Relaxed structures: amorphous C81H19 at 2.206 g/cm³

A learned potential made each cell by melting and quenching, and DFT then relaxed it at 0 K.

A cell of the glass, at a fixed density (C94H22), relaxed in r2SCAN+rVV10:
116
Lattice="9.5338 0 0 0 9.5338 0 0 0 9.5338" pbc="T T T"
C 2.799 3.628 0.023
C 8.369 6.616 0.038
C 5.203 1.118 0.167
C 4.748 5.169 0.185
C 8.482 5.221 0.222
C 1.261 5.655 0.253
C 6.2 7.285 0.285
H 7.612 4.606 0.392
C 0.224 4.663 0.374
H 7.465 0.26 0.53
C 3.443 4.844 0.538
C 8.157 8.97 0.591
C 4.528 9.522 0.618
C 5.591 6.162 0.838
C 7.542 7.609 0.875
C 1.932 3.067 1.024
C 0.57 3.368 0.981
C 5.567 3.372 0.95
C 2.481 5.729 1.012
C 4.965 2.131 1.071
C 2.91 7.102 1.332
C 9.323 9.303 1.463
C 9.227 2.347 1.587
C 0.342 1.023 1.653
C 1.973 8.168 1.816
H 3.808 7.094 1.949
C 0.555 8.159 1.871
C 3.919 0.22 1.953
C 1.695 1.005 2.002
C 6.152 5.527 1.982
C 2.493 9.414 1.963
C 6.125 4.101 2.053
C 4.013 1.732 2.171
C 2.489 2.233 2.192
C 8.001 2.45 2.182
H 7.484 1.516 2.4
C 7.858 7.278 2.359
C 9.365 7.192 2.498
C 7.362 3.675 2.552
C 7.313 5.96 2.608
H 4.502 9.182 2.695
C 8.075 4.858 2.944
H 7.435 8.075 2.994
H 4.444 1.992 3.139
C 0.497 6.194 3.298
C 2.094 3.02 3.436
C 9.351 5.017 3.517
C 2.985 4.068 3.832
C 2.899 5.491 3.802
C 1.84 6.439 3.845
C 0.929 2.846 4.167
C 4.196 5.899 4.226
C 0.586 1.537 4.547
C 4.183 3.699 4.536
C 2.122 7.711 4.462
C 0.212 4.069 4.555
C 5.02 4.829 4.567
C 4.446 7.14 4.725
C 1.218 8.765 4.663
C 1.651 0.604 4.758
C 9.014 0.775 4.771
C 3.43 8.083 4.843
H 7.055 2.896 4.913
H 7.113 4.426 4.943
C 9.415 8.899 4.903
C 7.645 0.869 4.984
C 6.717 1.894 5.078
C 5.725 7.408 5.188
C 7.28 9.08 5.239
C 6.718 6.423 5.339
C 8.32 8.126 5.277
C 5.986 8.758 5.348
C 2.79 0.864 5.41
C 6.288 5.001 5.36
C 3.726 9.361 5.359
C 5.041 0.246 5.48
C 5.418 1.616 5.452
C 8.049 6.772 5.544
C 4.389 2.722 5.718
C 9.482 4.48 5.798
H 2.156 4.632 5.765
C 3.119 2.038 6.195
C 9.047 5.861 6.216
H 2.956 6.12 6.311
H 0.434 6.447 6.313
H 0.304 3.856 6.611
C 2.539 5.162 6.611
C 4.722 3.741 6.84
C 5.875 4.632 6.797
H 8.226 3.363 7.143
H 8.673 5.758 7.242
H 1.719 5.376 7.288
H 5.676 5.562 7.324
C 2.514 2.226 7.407
C 3.523 4.391 7.421
H 7.091 9.168 7.362
C 7.977 2.423 7.606
H 2.306 8.066 7.606
H 1.785 1.495 7.737
H 5.441 7.415 7.736
C 8.905 1.419 7.8
C 5.846 3.511 7.906
C 6.677 2.276 7.982
C 9.265 0.277 8.098
H 3.912 5.166 8.057
C 6.342 9.32 8.113
C 2.862 3.356 8.229
C 6.067 1.051 8.543
C 2.266 7.534 8.554
C 5.632 8.076 8.589
C 1.101 6.78 8.931
C 9.357 7.344 8.907
C 9.009 8.729 8.879
C 5.55 4.024 9.233
C 4.421 8.422 9.361
C 3.24 7.631 9.481

A cell of the glass, at a fixed density (C93H22), relaxed in r2SCAN+rVV10:
115
Lattice="9.5005 0 0 0 9.5005 0 0 0 9.5005" pbc="T T T"
C 1.598 0.382 0.154
C 3.986 8.894 0.215
H 1.843 2.544 0.321
C 1.258 5.517 0.298
C 4.979 4.732 0.382
C 8.475 5.637 0.467
C 7.66 8.554 0.545
C 6.297 8.3 0.55
C 6.208 2.608 0.762
C 2.564 5.15 0.755
C 1.299 1.796 0.93
C 9.347 2.179 0.858
C 7.17 5.678 0.935
C 5.205 3.501 1.132
C 0.163 5.509 1.197
C 3.554 7.99 1.241
C 1.236 8.849 1.198
H 3.645 1.394 1.308
H 6.323 1.756 1.431
C 2.198 8.033 1.675
H 7.809 3.318 1.798
C 5.878 7.653 1.849
C 8.23 8.884 1.802
C 8.754 2.812 1.908
C 4.46 7.284 1.958
C 6.927 6.505 2.074
C 0.064 9.001 2.056
C 2.666 4.841 2.158
C 3.432 1.822 2.295
C 1.923 1.889 2.366
C 4.406 3.143 2.375
H 1.954 7.421 2.533
C 0.355 5.515 2.579
H 5.677 5.218 2.737
C 6.013 8.815 2.912
C 7.276 9.306 2.854
C 1.623 5.117 3.011
C 3.785 4.296 3.06
H 0.322 9.198 3.096
C 4.477 1.238 3.219
C 9.281 2.7 3.16
C 7.706 6.566 3.217
C 4.226 6.655 3.222
C 5.26 2.356 3.305
C 1.072 2.149 3.432
C 4.853 5.354 3.432
H 7.64 0.604 3.48
C 8.993 6.105 3.511
C 4.764 9.396 3.538
C 6.41 2.538 3.989
H 7.236 7.163 3.984
C 3.676 8.787 4.082
C 8.661 3.245 4.287
C 7.257 3.659 4.254
C 3.725 7.373 4.28
C 1.972 5.023 4.381
H 2.835 9.406 4.385
H 6.711 1.648 4.541
C 3.163 4.106 4.556
C 6.831 4.803 4.824
C 5.416 5.143 4.848
C 0.089 6.415 4.81
H 8.393 8.073 4.76
C 1.228 2.333 4.97
H 8.52 0.391 5.084
C 2.56 2.9 5.244
H 7.537 5.43 5.334
C 1.2 5.65 5.292
C 0 3.196 5.374
C 9.155 7.597 5.357
C 4.364 4.369 5.536
C 3.873 7 5.611
C 9.058 0.387 6.026
C 0.789 1.262 6.013
H 7.264 2.723 5.965
C 4.748 5.922 5.978
H 6.358 0.091 6.188
H 1.437 5.643 6.343
C 3.203 2.635 6.403
C 0.075 8.489 6.368
H 2.822 8.697 6.383
C 4.477 3.294 6.533
C 9.02 3.433 6.708
C 3.499 7.915 6.719
C 7.705 3.122 6.845
H 7.811 6.579 6.755
H 4.407 8.382 7.123
C 6.795 0.265 7.181
C 8.106 0.574 7.215
C 1.421 1.213 7.219
C 2.662 1.829 7.424
C 5.361 2.726 7.449
C 5.064 5.948 7.44
H 0.178 3.731 7.516
C 0.777 8.392 7.538
C 7.652 6.179 7.744
C 2.867 7.003 7.737
C 6.754 3.004 7.881
C 1.488 7.133 7.955
C 4.893 1.467 8.061
C 6.31 5.848 8.138
C 5.733 0.376 8.222
C 3.832 6.031 8.218
C 0.807 0.314 8.288
C 8.879 0.927 8.37
C 3.52 1.282 8.354
C 8.744 5.977 8.611
C 0.709 6.119 8.577
H 8.243 8.602 9.143
C 7.152 2.604 9.154
C 5.34 8.915 9.234
C 3.062 0.313 9.26
C 8.502 1.914 9.256
C 3.742 5.246 9.411
C 6.143 5.418 9.479

A cell of the glass, at a fixed density (C94H22), relaxed in r2SCAN+rVV10:
116
Lattice="9.5338 0 0 0 9.5338 0 0 0 9.5338" pbc="T T T"
C 6.259 2.001 0.067
C 1.012 2.742 0.131
C 7.542 8.111 0.057
C 1.657 7.537 0.235
C 4.161 4.356 0.273
C 9.469 0.186 0.355
H 2.344 6.718 0.379
C 8.918 8.404 0.355
C 0.276 7.342 0.481
C 9.179 6.038 0.703
H 4.317 0.022 0.845
C 6.427 0.711 0.809
C 2.958 3.978 0.807
C 9.33 2.586 0.863
C 6.323 3.174 0.912
C 8.808 1.257 0.959
C 5.327 4.076 1.057
C 5.169 0.227 1.484
C 8.749 3.699 1.545
C 9.512 5.049 1.613
C 7.592 0.825 1.711
H 3.406 1.484 1.681
H 4.368 6.553 1.755
C 7.369 3.575 1.915
H 6.103 6.707 2.087
C 2.9 3.513 2.204
C 2.759 2.06 2.318
C 5.329 4.711 2.388
C 5.177 6.231 2.424
C 1.047 5.427 2.49
C 5.122 0.028 2.824
C 1.236 6.796 2.848
H 8.675 7.357 2.818
C 6.662 4.286 2.936
C 0.157 7.729 2.893
C 7.543 0.447 3.038
C 1.866 1.468 3.129
C 4.114 4.007 3.06
C 1.933 4.4 3.105
C 1.687 0.033 3.163
C 0.367 9.071 3.199
C 2.493 7.287 3.299
C 2.743 8.654 3.271
C 8.887 0.451 3.632
H 4.502 3.152 3.623
C 6.268 0.292 3.673
C 4.031 9.188 3.685
C 4.864 6.583 3.848
C 0.912 2.277 3.851
C 3.16 4.87 3.869
C 1.015 3.638 3.988
C 7.234 4.686 4.147
C 3.395 6.4 4.101
C 9.24 1.657 4.221
C 8.259 3.809 4.627
C 0.002 4.433 4.61
C 7.134 5.985 4.721
C 8.164 2.39 4.798
C 5.857 6.641 4.761
C 5.781 0.309 4.992
H 5.116 4.125 4.962
C 4.41 9.346 5.015
C 0.058 5.807 5.069
C 3.065 4.609 5.349
C 8.319 6.483 5.317
C 1.235 6.52 5.413
C 2.685 6.068 5.578
H 2.354 3.847 5.672
H 5.608 7.047 5.731
C 4.446 4.279 5.812
C 1.135 7.862 5.822
C 7.581 1.604 5.914
C 8.269 7.758 5.924
C 2.168 8.838 5.971
C 6.403 0.885 6.107
H 7.299 8.194 6.105
C 9.413 8.483 6.12
C 3.628 8.718 6.078
C 1.497 0.534 6.269
H 4.893 5.13 6.297
H 2.001 1.479 6.431
H 4.052 2.172 6.369
C 0.145 0.32 6.466
C 4.6 3.077 6.621
H 7.963 3.457 6.821
H 0.552 4.253 6.836
C 8.719 1.336 6.943
C 3.086 6.588 7.008
C 4.13 7.706 6.958
H 9.286 2.236 7.192
H 0.532 5.941 7.269
H 2.229 7.181 7.338
C 5.884 0.719 7.495
C 7.687 4.198 7.546
C 5.553 3.078 7.552
C 0.526 4.937 7.687
C 5.339 7.78 7.736
C 6.309 4.288 7.823
H 8.237 1.008 7.866
C 3.033 5.486 8.027
C 8.638 4.868 8.227
C 5.571 5.372 8.172
C 6.075 6.684 8.228
C 5.844 9.044 8.174
C 5.93 1.918 8.286
C 1.824 4.812 8.421
C 4.207 5.096 8.63
H 2.712 1.789 8.792
C 7.292 6.844 8.949
H 3.118 8.878 8.968
C 1.722 1.642 9.222
C 8.232 5.841 9.189
C 2.097 8.751 9.316
C 1.256 0.341 9.404
C 6.59 9.087 9.406
C 1.846 3.962 9.511

A cell of the glass, at a fixed density (C94H22), relaxed in r2SCAN+rVV10:
116
Lattice="9.5338 0 0 0 9.5338 0 0 0 9.5338" pbc="T T T"
C 7.037 2.824 0.133
C 1.342 4.041 0.146
H 9.198 8.84 0.22
C 1.419 5.417 0.319
C 7.719 1.583 0.398
C 5.668 5.662 0.711
C 2.377 3.186 0.872
C 3.009 7.477 0.88
C 3.873 0.736 1.102
C 7.349 3.809 1.133
C 4.434 7.834 1.148
C 6.905 5.126 1.262
C 5.471 6.949 1.321
C 1.738 1.933 1.373
C 8.692 1.967 1.37
C 2.186 6.099 1.38
C 4.692 9.15 1.524
C 0.458 1.412 1.636
C 2.674 0.917 1.666
C 8.37 3.238 1.933
C 7.507 6.163 1.996
C 6.671 7.311 1.959
C 2.261 8.064 2.031
H 4.811 2.524 2.105
C 0.616 0.128 2.158
C 3.079 3.854 2.206
C 1.378 7.087 2.188
C 2.95 5.318 2.422
C 5.761 9.449 2.372
H 3.938 5.767 2.521
C 6.837 8.586 2.528
C 9.237 8.692 2.543
C 2.029 9.42 2.461
C 0.044 7.333 2.578
C 4.377 3.291 2.726
C 8.725 6.211 2.687
C 8.02 9.223 3.008
C 8.888 3.757 3.147
H 6.404 3.928 3.154
C 5.732 0.996 3.265
H 2.713 2.013 3.406
C 9.159 5.126 3.439
H 2.471 5.484 3.388
C 3.13 3 3.494
H 4.748 1.3 3.579
C 5.428 3.98 3.611
C 8.09 0.913 3.717
H 5.191 5.035 3.794
C 1.987 0.122 3.925
C 6.808 1.454 3.98
C 0.005 2.956 4.148
C 9.365 1.54 4.195
H 3.927 7.734 4.325
C 1.004 0.77 4.61
C 0.447 5.249 4.62
H 6.886 7.077 4.747
H 8.71 8.349 4.709
C 5.469 3.253 4.924
C 3.103 3.456 4.932
C 0.768 3.924 4.951
C 2.684 9.183 5.093
C 6.307 2.149 5.171
C 3.484 8.118 5.25
H 8.037 5.881 5.254
H 6.291 8.975 5.3
C 1.07 6.396 5.411
C 2.001 3.852 5.642
C 7.563 6.805 5.57
C 4.31 3.324 5.673
C 8.629 7.893 5.688
C 1.773 0.551 5.927
C 0.458 7.434 6.05
C 2.362 6.169 6.084
H 2.326 1.453 6.197
C 6.076 1.348 6.282
C 3.396 7.108 6.336
H 8.328 8.696 6.348
C 6.245 9.466 6.267
H 8.027 3.26 6.442
C 2.416 4.889 6.618
C 6.67 6.41 6.71
H 0.334 2.338 6.905
C 4.287 2.811 7.02
C 6.739 5.063 7.132
C 1.04 8.166 7.242
C 1.206 9.529 7.165
C 5.185 1.804 7.304
C 7.846 3.923 7.288
C 5.742 7.319 7.271
C 4.332 6.814 7.367
C 6.06 8.746 7.396
C 3.181 4.705 7.736
H 8.6 6.422 7.687
C 0.637 2.217 7.945
C 9.091 4.389 8.034
C 3.524 3.344 8.09
H 8.603 8.612 8.137
C 1.055 0.953 8.232
C 6.079 4.544 8.245
C 4.064 5.712 8.18
C 9.253 5.74 8.199
C 6.89 3.45 8.43
C 5.134 1.164 8.549
C 1.359 7.517 8.528
C 6.14 0.119 8.638
C 0.504 3.493 8.641
H 3.062 8.751 8.648
C 0.773 6.267 8.928
C 5.153 5.25 9.056
C 2.483 7.977 9.141
H 1.222 0.617 9.235
C 8.297 8.713 9.173
C 7.356 0.327 9.272
C 3.437 2.746 9.333
C 4.212 1.569 9.518
H 7.826 7.774 9.459

A cell of the glass, at a fixed density (C94H22), relaxed in r2SCAN+rVV10:
116
Lattice="9.5338 0 0 0 9.5338 0 0 0 9.5338" pbc="T T T"
C 7.138 9.114 0.076
C 4.685 9.262 0.231
C 6.005 2.76 0.337
C 2.243 8.745 0.303
C 8.269 5.479 0.375
H 0.168 6.917 0.545
H 8.106 9.355 0.484
C 7.425 2.742 0.714
C 9.508 4.952 0.695
C 5.991 9.394 0.826
C 3.552 9.131 0.931
C 5.965 5.866 0.961
C 2.391 3.523 1.176
C 1.588 2.172 1.253
C 7.304 6.037 1.336
C 3.586 6.085 1.293
C 0.143 7.673 1.289
C 5.163 3.067 1.409
C 1.242 8.594 1.439
C 3.812 3.211 1.743
C 4.895 6.18 1.798
C 7.487 2.962 2.041
H 3.565 9.188 2.012
C 5.867 0.219 2.24
C 0.375 4.918 2.155
C 8.683 7.926 2.183
H 1.845 8.099 2.232
C 0.644 0.167 2.258
C 1.849 4.509 2.268
C 2.654 5.805 2.328
C 7.476 7.102 2.28
H 5.205 1.053 2.41
C 1.268 1.469 2.354
H 0.38 5.985 2.413
C 6.12 3.081 2.481
C 9.025 9.209 2.806
C 5.06 6.931 2.966
C 6.347 7.538 3.021
C 8.442 3.115 3.106
C 3.563 3.181 3.119
H 1.489 1.864 3.331
C 9.156 4.251 3.273
C 6.015 8.934 3.298
H 8.399 0.211 3.495
C 2.355 3.773 3.459
C 2.762 6.483 3.507
C 3.846 7.425 3.618
C 5.798 2.833 3.769
C 4.453 2.825 4.123
C 8.122 2.358 4.29
H 8.661 6.926 4.282
H 1.004 7.031 4.448
C 3.858 8.553 4.466
C 5.189 9.104 4.521
C 1.801 6.312 4.637
C 6.789 2.427 4.668
C 9.268 4.803 4.714
H 0.593 1.707 4.804
C 2.069 3.924 4.764
C 8.717 6.168 5.05
H 7.695 8.71 5.023
C 9.104 1.825 5.124
C 1.176 4.987 5.159
H 4.118 5.593 5.236
H 8.806 4.09 5.395
C 4.073 2.762 5.467
C 2.814 8.899 5.453
H 2.614 0.431 5.572
H 4.39 7.204 5.728
C 2.889 3.442 5.791
C 5.771 9.139 5.763
H 6.362 5.445 5.941
C 7.111 8.816 5.929
C 6.409 2.21 5.966
C 3.871 6.307 6.03
C 2.392 6.571 6.04
C 2.045 8.021 6.183
C 8.783 6.541 6.333
C 8.752 1.599 6.431
C 5.065 2.383 6.405
H 5.103 9.23 6.613
C 1.627 5.277 6.685
C 7.457 1.948 6.83
C 9.081 7.926 6.804
C 0.793 8.493 6.822
C 5.943 5.542 6.932
C 2.557 4.14 6.98
C 7.772 8.558 7.134
C 4.632 5.907 7.197
C 0.066 1.218 7.519
C 8.929 5.67 7.533
C 0.91 0.16 7.628
C 4.783 2.257 7.745
C 0.652 5.274 7.831
H 5.959 8.544 8.026
C 7.205 2.121 8.142
H 2.886 7.787 8.075
C 2.826 3.702 8.239
C 6.603 5.475 8.16
C 3.435 2.376 8.283
C 6.992 8.704 8.292
C 7.925 5.526 8.517
C 5.897 2.345 8.574
C 4.422 5.983 8.614
C 2.515 1.511 8.661
H 1.436 7.072 8.706
H 4.595 9.201 8.686
C 9.496 1.928 8.782
C 1.784 0.294 8.863
C 2.42 7.435 8.995
C 8.221 2.307 9.137
C 0.925 4.779 9.17
C 5.643 5.586 9.185
C 1.246 1.672 9.447
C 2.164 4.156 9.384
C 3.374 6.364 9.457

A cell of the glass, at a fixed density (C94H22), relaxed in r2SCAN+rVV10:
116
Lattice="9.5338 0 0 0 9.5338 0 0 0 9.5338" pbc="T T T"
C 3.795 2.616 0.188
H 0.771 8.816 0.359
C 4.843 6.545 0.463
H 1.994 7.623 0.633
C 5.602 7.751 0.582
C 6.229 0.866 0.686
H 7.454 6.383 0.702
C 8.342 8.314 0.76
C 1.877 3.983 0.86
C 3.446 3.981 0.863
C 3.682 1.35 1.015
C 8.184 7.026 1.171
C 0.095 8.968 1.208
C 4.853 0.555 1.279
C 0.023 0.885 1.314
C 1.237 1.648 1.282
C 0.932 3.012 1.302
H 6.262 5.27 1.281
C 8.517 1.735 1.387
C 9.036 3.087 1.446
C 2.448 0.919 1.469
C 5.308 5.691 1.627
H 1.322 6.312 1.627
C 7.104 1.644 1.754
C 6.781 3.139 2.033
C 8.091 3.907 2.021
C 4.486 4.455 1.98
C 5.825 8.078 1.974
C 4.686 8.992 2.057
C 5.453 3.348 2.212
H 6.738 8.606 2.206
H 4.933 2.417 2.36
H 3.299 7.487 2.434
C 8.825 6.534 2.487
C 0.871 6.781 2.502
C 0.92 8.394 2.485
C 5.755 6.762 2.645
C 2.242 9.362 2.611
H 6.984 1.098 2.701
C 3.487 8.52 2.755
H 3.89 4.664 2.861
C 8.524 4.992 3.046
C 8.488 7.607 3.495
C 9.479 8.545 3.571
C 1.996 0.904 3.708
C 0.392 4.792 3.692
C 1.295 5.89 3.689
C 6.413 6.774 3.799
H 3.755 8.412 3.81
C 0.713 1.149 4.096
C 2.836 2.002 4.122
C 0.816 3.528 4.126
C 7.303 7.905 4.102
C 9.246 0.18 4.191
C 2.2 3.28 4.263
C 7.519 4.664 4.278
C 0.081 2.373 4.373
H 4.679 0.98 4.492
C 4.151 1.928 4.535
C 2.502 5.72 4.463
C 2.935 4.385 4.611
C 8.038 0.662 4.73
C 8.291 2.161 4.737
C 6.707 5.693 4.683
C 7.387 3.278 4.839
C 7.067 9.081 4.89
C 4.858 3.056 5.033
C 4.259 4.308 5.083
C 3.563 6.473 5.155
C 6.201 2.754 5.296
C 4.646 5.612 5.516
H 6.308 1.744 5.669
C 3.248 7.691 5.731
H 9.195 7.026 5.811
C 6.058 6.024 6.021
C 6.181 8.792 5.977
C 2.704 8.606 6.319
C 5.943 7.518 6.518
H 5.815 0.063 6.613
H 3.484 1.522 6.733
C 8.814 7.088 6.849
H 7.972 7.765 6.785
C 1.973 0.036 7.006
C 2.466 1.342 7.048
C 6.981 5.302 7.057
H 1.999 3.403 7.24
H 3.725 4.974 7.188
C 8.304 5.709 7.247
H 7.588 0.074 7.34
C 1.643 2.388 7.371
C 0.69 9.235 7.533
C 0.394 7.737 7.639
C 6.598 4.082 7.693
C 0.316 2.179 7.759
C 8.982 3.37 7.825
C 9.291 4.806 7.825
C 9.401 0.793 7.92
C 7.603 3.089 7.871
C 5.643 7.438 7.906
C 4.299 4.935 8.11
C 5.301 3.848 8.165
C 7.95 0.553 8.265
C 7.201 1.828 8.316
C 1.218 6.871 8.322
C 0.899 5.44 8.403
C 4.815 6.331 8.496
H 2.734 8.371 8.794
H 3.01 2.515 8.968
C 5.069 2.732 8.967
C 6.192 8.218 8.973
C 6.048 1.754 9.053
C 3.274 5.013 9.249
C 2.378 7.413 9.174
C 1.821 4.748 9.261
C 3.524 6.489 9.353
C 7.307 9.164 9.395
